Relaxed structures: I4/mmm Gd2BiO2(101) on Pmc21 AlGaN2(100) [wurtzite (11-20)]

3 cells of Gd2BiO2(101) on 3 of AlGaN2(100), with [11-1] along [01-1]; the film is strained by +2.3% and −0.9% in the plane and +0.0% along its normal. The learned potential PET-MAD placed the film on the substrate, for up to three pairs of terminations. DFT then relaxed up to 6 Å on each side of the interface, with the rest of the substrate held and the rest of the film rigid, and the same atoms of each slab alone.

The strained slab of I4/mmm Gd2BiO2(101) alone (12 Bi, 24 Gd and 24 O atoms), relaxed in r2SCAN+rVV10:
60
Lattice="5.0877 5.4351 0 -10.1755 5.4351 0 0 0 26.88" pbc="T T F"
O 2.678 4.176 6.805
O -0.714 5.988 6.805
O -4.106 7.8 6.805
Gd 0.516 4.21 7.277
Gd -2.876 6.022 7.277
Gd -6.268 7.833 7.277
Gd 3.452 5.625 8.43
Gd 0.06 7.437 8.43
Gd -3.332 9.248 8.43
O 1.245 5.575 8.746
O -2.147 7.387 8.746
O -5.539 9.199 8.745
Bi 1.322 1.644 9.217
Bi -2.07 3.456 9.217
Bi -5.461 5.267 9.217
O 3.227 5.203 10.578
O -0.165 7.014 10.578
O -3.557 8.826 10.578
Gd 1.015 5.144 10.997
Gd -2.377 6.956 10.997
Gd -5.768 8.768 10.997
Gd -1.051 1.316 12.086
Gd -4.443 3.128 12.086
Gd -7.835 4.939 12.086
O 1.837 6.674 12.41
O -1.555 8.486 12.41
O -4.946 10.297 12.41
Bi 1.976 2.843 13.341
Bi -1.415 4.655 13.341
Bi -4.807 6.467 13.341
O -1.279 0.827 14.27
O -4.671 2.639 14.27
O -8.063 4.451 14.27
Gd 1.609 6.184 14.595
Gd -1.783 7.996 14.595
Gd -5.175 9.807 14.595
Gd -0.511 2.256 15.764
Gd -3.903 4.068 15.764
Gd -7.294 5.879 15.764
O -2.714 2.213 16.107
O -6.105 4.025 16.107
O -9.497 5.837 16.107
Bi 2.492 3.785 17.027
Bi -0.9 5.597 17.027
Bi -4.292 7.408 17.027
O -0.725 1.854 17.943
O -4.117 3.666 17.943
O -7.509 5.478 17.943
Gd -2.923 1.824 18.309
Gd -6.315 3.635 18.309
Gd -9.707 5.447 18.309
Gd -0.058 3.107 19.574
Gd -3.45 4.919 19.574
Gd -6.842 6.731 19.574
O 1.184 1.349 19.886
O -2.208 3.16 19.886
O -5.6 4.972 19.886
Bi 2.897 4.546 20.028
Bi -0.495 6.358 20.028
Bi -3.887 8.169 20.028

The interface (36 Al, 12 Bi, 36 Ga, 24 Gd, 72 N and 24 O atoms), relaxed in r2SCAN+rVV10:
204
Lattice="5.0877 5.4351 0 -10.1755 5.4351 0 0 0 46.08" pbc="T T F"
N -1.853 1.844 7.035
N -4.398 3.591 7.035
N 0.689 3.591 7.035
N -6.941 7.279 7.035
N -1.854 7.279 7.035
N -4.398 9.027 7.035
Al -0.094 1.993 7.247
Al -2.639 3.441 7.25
Al 2.449 3.441 7.25
Al -5.182 7.428 7.247
Al -0.094 7.428 7.247
Al -2.639 8.876 7.25
N 0.597 0.937 8.603
N -7.035 4.497 8.605
Ga -5.078 4.534 8.553
N -1.947 4.497 8.605
Ga 0.01 4.534 8.553
N 3.14 4.497 8.605
Ga -7.622 6.335 8.551
Ga -2.534 6.335 8.551
Ga 2.554 6.335 8.551
N -4.49 6.372 8.603
N 0.597 6.372 8.603
Ga -5.078 9.969 8.553
N -1.893 1.841 10.169
Al 0.003 1.819 10.194
N -4.438 3.593 10.169
Al -2.542 3.615 10.195
N 0.65 3.593 10.169
Al 2.546 3.615 10.195
N -6.981 7.277 10.169
Al -5.085 7.254 10.194
N -1.893 7.277 10.169
Al 0.003 7.254 10.194
N -4.438 9.028 10.169
Al -2.542 9.05 10.195
N 0.588 0.94 11.747
N -7.043 4.494 11.747
Ga -5.084 4.521 11.743
N -1.956 4.494 11.747
Ga 0.004 4.521 11.743
N 3.132 4.494 11.747
Ga -7.629 6.348 11.743
Ga -2.541 6.348 11.743
Ga 2.547 6.348 11.743
N -4.5 6.375 11.747
N 0.588 6.375 11.747
Ga -5.084 9.956 11.743
Al 0 1.816 13.312
N -1.889 1.854 13.312
N -4.433 3.581 13.312
Al -2.544 3.619 13.312
N 0.655 3.581 13.312
Al 2.544 3.619 13.312
N -6.977 7.289 13.312
Al -5.088 7.251 13.312
N -1.889 7.289 13.312
Al 0 7.251 13.312
N -4.433 9.017 13.312
Al -2.544 9.054 13.312
N 0.58 0.944 14.883
N -7.051 4.491 14.883
Ga -5.09 4.52 14.883
N -1.963 4.491 14.883
Ga -0.002 4.52 14.883
N 3.124 4.491 14.883
Ga -7.634 6.35 14.883
N -4.507 6.379 14.883
Ga -2.546 6.35 14.883
N 0.58 6.379 14.883
Ga 2.542 6.35 14.883
Ga -5.09 9.955 14.883
Al 0 1.816 16.453
N -1.889 1.854 16.453
N -4.433 3.581 16.453
Al -2.544 3.619 16.453
N 0.655 3.581 16.453
Al 2.544 3.619 16.453
N -6.977 7.289 16.453
Al -5.088 7.251 16.453
N -1.889 7.289 16.453
Al 0 7.251 16.453
N -4.433 9.017 16.453
Al -2.544 9.054 16.453
N 0.58 0.944 18.024
N -7.051 4.491 18.024
Ga -5.09 4.52 18.024
N -1.963 4.491 18.024
Ga -0.002 4.52 18.024
N 3.124 4.491 18.024
Ga -7.634 6.35 18.024
N -4.507 6.379 18.024
Ga -2.546 6.35 18.024
N 0.58 6.379 18.024
Ga 2.542 6.35 18.024
Ga -5.09 9.955 18.024
N -1.901 1.84 19.601
Al -0.012 1.824 19.587
N -4.435 3.584 19.598
Al -2.544 3.609 19.587
N 0.648 3.589 19.601
Al 2.539 3.621 19.604
Al -5.088 7.249 19.593
Al 0.011 7.246 19.61
N -6.977 7.29 19.59
N -1.882 7.294 19.582
N -4.431 9.017 19.587
Al -2.538 9.059 19.598
N 0.574 0.951 21.141
N -1.964 4.491 21.147
Ga -7.644 6.355 21.148
Ga -2.532 6.352 21.126
Ga -5.098 9.973 21.124
N -7.04 4.506 21.161
Ga -5.088 4.52 21.163
Ga -0.002 4.52 21.18
N 3.116 4.471 21.195
Ga 2.529 6.332 21.195
N -4.494 6.382 21.163
N 0.576 6.375 21.188
Al -0.056 1.805 22.724
Al -2.558 3.574 22.695
N -6.972 7.297 22.718
Al -5.087 7.313 22.72
N -1.832 7.325 22.697
N -4.379 9.039 22.689
N -1.924 1.82 22.765
N -4.436 3.577 22.762
N 0.617 3.557 22.773
Al 2.504 3.606 22.804
Al 0.059 7.214 22.839
Al -2.484 9.083 22.769
Ga -2.664 6.283 23.997
Ga -5.237 10.01 24.055
N 0.594 0.846 24.186
N -2.076 4.542 24.216
Ga -5.027 4.721 24.192
Ga -7.674 6.295 24.178
N -6.946 4.52 24.307
Ga -0.143 4.553 24.258
N -4.467 6.551 24.279
N 3.144 4.357 24.393
N 0.596 6.286 24.371
Ga 2.542 6.212 24.529
O -0.311 3.527 25.88
O -7.592 6.769 26.03
Gd -2.695 3.267 26.126
O -4.495 4.503 26.056
Gd 0.319 1.479 26.388
Gd -6.633 4.751 26.636
Gd -3.545 6.361 27.451
Gd -6.795 8.291 27.466
Gd 0.136 4.865 27.603
O -2.127 4.688 27.753
O 1.241 2.921 27.904
O -5.681 6.372 27.866
Bi 2.992 6.3 28.617
Bi -4.058 9.826 28.59
Bi -0.459 7.966 28.723
O -0.208 4.291 29.725
O -3.623 6.081 29.657
O -6.992 7.891 29.71
Gd -2.408 4.231 30.036
Gd 0.974 2.41 30.081
Gd -5.834 6.019 30.114
Gd 0.568 5.766 31.274
Gd -2.824 7.578 31.274
Gd -6.215 9.39 31.274
O 1.76 3.877 31.598
O -1.631 5.689 31.598
O -5.023 7.501 31.598
Bi -1.492 1.859 32.529
Bi -4.884 3.67 32.529
Bi -8.276 5.482 32.529
O 0.34 5.278 33.458
O -3.052 7.09 33.458
O -6.444 8.901 33.458
Gd 1.532 3.388 33.783
Gd -1.86 5.199 33.783
Gd -5.252 7.011 33.783
Gd 4.5 4.895 34.952
Gd 1.108 6.706 34.952
Gd -2.283 8.518 34.952
O 2.297 4.852 35.295
O -1.094 6.663 35.295
O -4.486 8.475 35.295
Bi -0.977 2.8 36.215
Bi -4.369 4.612 36.215
Bi -7.761 6.424 36.215
O 0.894 6.305 37.131
O -2.498 8.117 37.131
O -5.889 9.928 37.131
Gd 2.088 4.463 37.497
Gd -1.304 6.274 37.497
Gd -4.696 8.086 37.497
Gd -0.135 0.311 38.762
Gd -3.527 2.123 38.762
Gd -6.919 3.934 38.762
O 2.803 5.799 39.074
O -0.589 7.611 39.074
O -3.981 9.423 39.074
Bi -0.571 3.561 39.216
Bi -3.963 5.373 39.216
Bi -7.355 7.185 39.216

The interface (36 Al, 12 Bi, 36 Ga, 24 Gd, 72 N and 24 O atoms), relaxed in r2SCAN+rVV10:
204
Lattice="5.0877 5.4351 0 -10.1755 5.4351 0 0 0 46.08" pbc="T T F"
N 0.616 0.947 6.858
N -7.017 4.485 6.858
N -1.93 4.485 6.858
N 3.158 4.485 6.858
N -4.472 6.382 6.858
N 0.616 6.382 6.858
Ga -5.208 4.695 7.038
Ga -0.12 4.695 7.038
Ga -7.752 6.171 7.038
Ga -2.664 6.171 7.038
Ga 2.424 6.171 7.038
Ga -5.208 10.13 7.038
N -1.884 1.845 8.391
Al 0.004 1.836 8.366
N -4.431 3.588 8.392
Al -2.543 3.597 8.365
N 0.656 3.588 8.392
Al 2.545 3.597 8.365
N -6.972 7.28 8.391
Al -5.084 7.271 8.366
N -1.884 7.28 8.391
Al 0.004 7.271 8.366
N -4.432 9.024 8.392
Al -2.543 9.032 8.365
N 0.579 0.953 9.968
N -7.054 4.481 9.967
Ga -5.092 4.528 9.992
N -1.966 4.481 9.967
Ga -0.004 4.528 9.992
N 3.122 4.481 9.967
Ga -7.635 6.341 9.991
Ga -2.547 6.341 9.991
Ga 2.541 6.341 9.991
N -4.509 6.388 9.968
N 0.579 6.388 9.968
Ga -5.092 9.963 9.992
N -1.894 1.85 11.541
Al -0.002 1.818 11.543
N -4.438 3.585 11.541
Al -2.546 3.617 11.542
N 0.649 3.585 11.541
Al 2.541 3.617 11.542
N -6.981 7.285 11.541
Al -5.09 7.253 11.543
N -1.894 7.285 11.541
Al -0.002 7.253 11.543
N -4.438 9.02 11.541
Al -2.546 9.052 11.542
N 0.58 0.944 13.11
N -7.051 4.491 13.11
Ga -5.09 4.52 13.11
N -1.963 4.491 13.11
Ga -0.002 4.52 13.11
N 3.124 4.491 13.11
Ga -7.634 6.35 13.11
N -4.507 6.379 13.11
Ga -2.546 6.35 13.11
N 0.58 6.379 13.11
Ga 2.542 6.35 13.11
Ga -5.09 9.955 13.11
Al 0 1.816 14.681
N -1.889 1.854 14.681
N -4.433 3.581 14.681
Al -2.544 3.619 14.681
N 0.655 3.581 14.681
Al 2.544 3.619 14.681
N -6.977 7.289 14.681
Al -5.088 7.251 14.681
N -1.889 7.289 14.681
Al 0 7.251 14.681
N -4.433 9.017 14.681
Al -2.544 9.054 14.681
N 0.58 0.944 16.252
N -7.051 4.491 16.252
Ga -5.09 4.52 16.252
N -1.963 4.491 16.252
Ga -0.002 4.52 16.252
N 3.124 4.491 16.252
Ga -7.634 6.35 16.252
N -4.507 6.379 16.252
Ga -2.546 6.35 16.252
N 0.58 6.379 16.252
Ga 2.542 6.35 16.252
Ga -5.09 9.955 16.252
Al 0 1.816 17.823
N -1.889 1.854 17.823
N -4.433 3.581 17.823
Al -2.544 3.619 17.823
N 0.655 3.581 17.823
Al 2.544 3.619 17.823
N -6.977 7.289 17.823
Al -5.088 7.251 17.823
N -1.889 7.289 17.823
Al 0 7.251 17.823
N -4.433 9.017 17.823
Al -2.544 9.054 17.823
N 0.574 0.95 19.418
N -7.053 4.495 19.39
Ga -5.095 4.519 19.384
N -1.948 4.495 19.382
Ga 0.011 4.509 19.409
N 3.123 4.491 19.406
Ga -7.642 6.349 19.392
Ga -2.544 6.349 19.388
Ga 2.546 6.348 19.389
N -4.504 6.374 19.382
N 0.591 6.366 19.383
Ga -5.092 9.964 19.386
N -4.425 3.58 20.935
Al -2.535 3.623 20.932
Al 0.006 7.245 20.941
Al -5.096 7.257 20.936
N -1.882 7.287 20.945
N -4.451 9.03 20.947
N -1.888 1.844 20.968
Al 0.004 1.812 21.021
N 0.654 3.579 20.994
Al 2.537 3.601 20.969
N -6.995 7.269 20.967
Al -2.553 9.046 20.955
N -7.051 4.486 22.52
N -1.919 4.513 22.508
Ga -5.097 4.556 22.506
Ga 2.537 6.326 22.515
N -4.455 6.372 22.476
Ga -2.508 6.366 22.542
N 0.598 6.352 22.511
Ga -5.1 9.95 22.541
Ga 0.031 4.489 22.631
N 3.111 4.463 22.609
Ga -7.67 6.304 22.562
N 0.527 0.94 22.657
Al -2.684 3.529 23.846
Al -5.138 7.268 23.93
Al 2.436 3.309 23.971
N -4.437 3.691 24.027
Al 0.053 7.407 23.958
N -4.372 8.939 23.989
N -2.003 1.869 24.112
N -6.92 7.162 24.069
N -1.811 7.309 24.053
Al -2.508 9.021 24.068
N 0.659 3.537 24.183
Al -0.139 1.851 24.28
O 0.455 6.871 25.624
O -0.28 0.886 25.893
Gd 2.348 5.959 25.863
O -2.411 9.386 25.922
Gd -4.66 9.658 26.086
Gd -1.608 7.189 26.298
Bi -4.568 6.604 27.279
Bi -7.407 8.348 27.335
Bi -0.69 4.507 27.789
O -2.478 1.337 27.928
O -0.725 8.389 28.02
Gd -7.015 4.809 28.104
O -9.188 4.991 28.115
Gd -0.204 1.415 28.252
Gd -3.651 3.176 28.417
Gd 1.956 5.356 29.698
Gd -4.862 9.022 29.715
Gd -1.493 7.115 29.782
O 4.165 5.529 29.961
O 0.775 7.26 29.999
O -2.611 9.051 29.951
Bi -1.129 3.785 31.137
Bi -4.489 5.574 31.142
Bi -7.856 7.406 31.138
O 2.218 5.877 31.867
O -1.174 7.689 31.867
O -4.566 9.5 31.867
Gd -0.67 0.52 32.191
Gd -4.062 2.332 32.191
Gd -7.454 4.144 32.191
Gd 1.473 4.421 33.415
Gd -1.919 6.233 33.415
Gd -5.311 8.045 33.415
O 3.672 4.499 33.739
O 0.28 6.31 33.739
O -3.112 8.122 33.739
Bi -1.555 2.894 34.67
Bi -4.947 4.706 34.67
Bi -8.338 6.518 34.67
O 1.718 4.908 35.61
O -1.674 6.72 35.61
O -5.066 8.531 35.61
Gd 3.96 5.017 35.811
Gd 0.568 6.829 35.811
Gd -2.824 8.64 35.811
Gd 1.067 3.685 37.358
Gd -2.325 5.496 37.358
Gd -5.717 7.308 37.358
O 3.262 3.715 37.493
O -0.13 5.527 37.493
O -3.522 7.338 37.493
Bi -1.907 2.193 38.062
Bi -5.299 4.005 38.062
Bi -8.691 5.816 38.062
Gd 3.691 4.521 39.382
Gd 0.299 6.333 39.382
Gd -3.093 8.145 39.382
O 1.534 4.561 39.46
O -1.857 6.373 39.46
O -5.249 8.185 39.46

The strained slab of I4/mmm Gd2BiO2(101) alone (12 Bi, 24 Gd and 24 O atoms), relaxed in r2SCAN+rVV10:
60
Lattice="5.0877 5.4351 0 -10.1755 5.4351 0 0 0 26.88" pbc="T T F"
O -0.772 0.456 6.76
O -4.164 2.268 6.76
O -7.556 4.079 6.76
Gd 2.134 5.886 6.789
Gd -1.258 7.697 6.789
Gd -4.65 9.509 6.789
Bi -0.742 4.59 7.979
Bi -4.134 6.402 7.979
Bi -7.526 8.213 7.98
O 2.542 6.65 8.738
O -0.85 8.461 8.738
O -4.242 10.273 8.738
Gd -0.331 1.281 8.874
Gd -3.722 3.093 8.874
Gd -7.114 4.905 8.874
Gd 1.804 5.269 10.381
Gd -1.588 7.08 10.38
Gd -4.98 8.892 10.381
O 4.056 5.402 10.61
O 0.664 7.213 10.61
O -2.728 9.025 10.61
Bi -1.203 3.717 11.851
Bi -4.595 5.529 11.851
Bi -7.987 7.341 11.851
O 2.115 5.834 12.495
O -1.277 7.646 12.495
O -4.669 9.457 12.495
Gd -0.773 0.477 12.819
Gd -4.165 2.289 12.819
Gd -7.557 4.101 12.819
Gd 1.369 4.378 14.043
Gd -2.023 6.19 14.043
Gd -5.415 8.002 14.043
O 3.569 4.455 14.367
O 0.177 6.267 14.367
O -3.215 8.079 14.367
Bi -1.658 2.851 15.298
Bi -5.05 4.663 15.298
Bi -8.442 6.474 15.298
O 1.614 4.865 16.238
O -1.778 6.676 16.238
O -5.169 8.488 16.238
Gd 3.856 4.974 16.439
Gd 0.464 6.785 16.439
Gd -2.928 8.597 16.439
Gd 0.964 3.641 17.986
Gd -2.428 5.453 17.986
Gd -5.82 7.265 17.986
O 3.159 3.672 18.121
O -0.233 5.484 18.121
O -3.625 7.295 18.121
Bi -2.01 2.15 18.69
Bi -5.402 3.962 18.69
Bi -8.794 5.773 18.69
Gd 3.588 4.478 20.009
Gd 0.196 6.29 20.009
Gd -3.196 8.101 20.009
O 1.431 4.518 20.088
O -1.961 6.33 20.088
O -5.353 8.142 20.088
